Relaxed crystal structures

TbFeO3 (R-3), relaxed in r2SCAN+U:
{"group": "R-3", "cell": {"a": 5.431, "c": 14.475}, "sites": [["Tb", "6c", 0, 0, 0.3659], ["Fe", "6c", 0, 0, 0.1495], ["O", "18f", 0.3122, 0.0354, 0.2452]]}
